Relaxed structures: Si0.96875Ge0.03125/Si0.65625Ge0.25Sn0.09375 on Si0.75Ge0.25(001)

Each layer is strained to the substrate's lattice, and an alloy is one quasirandom cell.

Bulk Si0.65625Ge0.25Sn0.09375, strained in its (001) plane (8 Ge, 21 Si and 3 Sn atoms), relaxed in r2SCAN+rVV10:
32
Lattice="7.7584 0 0 0 7.7584 0 0 0 11.3137" pbc="T T T"
Si 3.869 3.893 0.723
Si 0.009 3.796 0.833
Si 3.898 7.738 0.756
Sn 7.741 0.095 0.863
Si 1.963 3.856 2.144
Si 2.081 0.006 2.249
Ge 5.796 3.883 2.169
Si 5.675 7.747 2.276
Si 5.763 1.932 3.572
Si 2.002 1.955 3.55
Si 1.957 5.791 3.552
Si 5.8 5.819 3.58
Ge 0.007 1.929 4.924
Si 3.878 1.979 4.929
Si 3.891 5.781 4.922
Si 7.744 5.823 4.916
Ge 3.875 0.012 6.277
Si 3.899 3.871 6.26
Si 7.735 3.91 6.301
Si 0.005 7.721 6.329
Ge 1.974 3.938 7.603
Si 1.939 7.697 7.646
Ge 5.776 3.838 7.713
Ge 5.821 0.048 7.763
Ge 2.089 5.832 9.071
Ge 5.691 5.804 9.119
Sn 1.947 1.934 9.197
Si 5.789 1.969 9.227
Sn 0.026 5.723 10.549
Si 7.638 2.062 10.635
Si 3.878 5.822 10.647
Si 3.976 1.932 10.727

A superlattice of the two layers (11 Ge, 81 Si and 4 Sn atoms), relaxed in r2SCAN:
96
Lattice="7.7584 0 0 0 7.7584 0 0 0 33.169" pbc="T T T"
Si 0.004 3.898 0.637
Si 0.007 7.732 0.637
Si 3.871 7.746 0.648
Si 3.872 3.886 0.702
Si 1.924 3.881 2.022
Si 5.832 3.885 2.011
Si 5.821 7.746 1.993
Si 1.935 7.75 2
Si 5.825 1.933 3.349
Si 1.931 1.929 3.353
Si 1.934 5.824 3.364
Si 5.824 5.82 3.367
Si 0.001 1.93 4.71
Si 3.877 1.933 4.7
Si 0.003 5.824 4.719
Si 3.876 5.821 4.712
Si 3.856 3.875 6.049
Si -0.001 0 6.072
Si 3.879 0.001 6.069
Si 0.023 3.876 6.051
Si 1.936 0.001 7.421
Si 5.822 0 7.423
Si 1.939 3.876 7.426
Ge 5.819 3.877 7.428
Si 1.936 1.933 8.78
Si 5.823 1.91 8.801
Si 1.935 5.823 8.777
Si 5.823 5.847 8.798
Si 3.876 1.924 10.129
Si 0.003 5.824 10.15
Si 3.876 5.835 10.127
Si 0.004 1.934 10.15
Si 3.881 3.879 11.443
Si 0.003 0 11.514
Si 3.877 0 11.506
Si -0.001 3.878 11.501
Si 1.974 3.879 12.816
Si 5.786 3.878 12.822
Si 1.944 0 12.865
Si 5.816 0.001 12.869
Si 1.967 1.959 14.19
Si 5.793 1.962 14.205
Si 1.967 5.799 14.189
Si 5.794 5.796 14.197
Si 0.009 2.053 15.484
Si 0.006 5.708 15.479
Si 3.871 1.941 15.606
Si 3.875 5.818 15.597
Si 0.03 3.883 16.929
Sn 0.006 0 16.96
Si 3.854 3.885 16.955
Si 3.872 7.754 16.978
Si 1.936 3.892 18.336
Ge 5.829 3.881 18.324
Si 5.707 0.001 18.425
Si 2.051 7.748 18.449
Si 5.796 1.936 19.737
Si 1.967 1.964 19.717
Si 5.807 5.826 19.741
Si 1.953 5.796 19.77
Ge 0.007 1.933 21.128
Si 3.878 1.984 21.071
Si 3.904 5.784 21.107
Si 7.733 5.827 21.112
Si 3.905 3.865 22.437
Ge 3.879 0.025 22.453
Si 7.732 3.915 22.499
Si 0.003 7.723 22.527
Ge 1.979 3.936 23.793
Si 1.944 7.701 23.835
Ge 5.774 3.834 23.909
Ge 5.82 0.053 23.959
Ge 2.091 5.834 25.265
Ge 5.693 5.805 25.317
Sn 1.945 1.933 25.399
Si 5.791 1.97 25.431
Si 7.636 2.059 26.848
Sn 0.029 5.724 26.759
Si 3.879 5.824 26.845
Si 3.979 1.93 26.929
Si 3.869 3.894 28.233
Si 3.902 7.736 28.274
Sn 7.733 0.094 28.402
Si 0.006 3.794 28.365
Si 1.974 3.849 29.665
Ge 5.78 3.886 29.7
Si 2.091 0.011 29.77
Si 5.662 7.74 29.821
Si 5.736 1.937 31.108
Si 2.024 1.954 31.085
Si 1.968 5.79 31.058
Si 5.787 5.81 31.137
Ge 0.005 1.933 32.41
Si 0.014 5.816 32.424
Si 3.875 1.965 32.523
Si 3.861 5.786 32.483
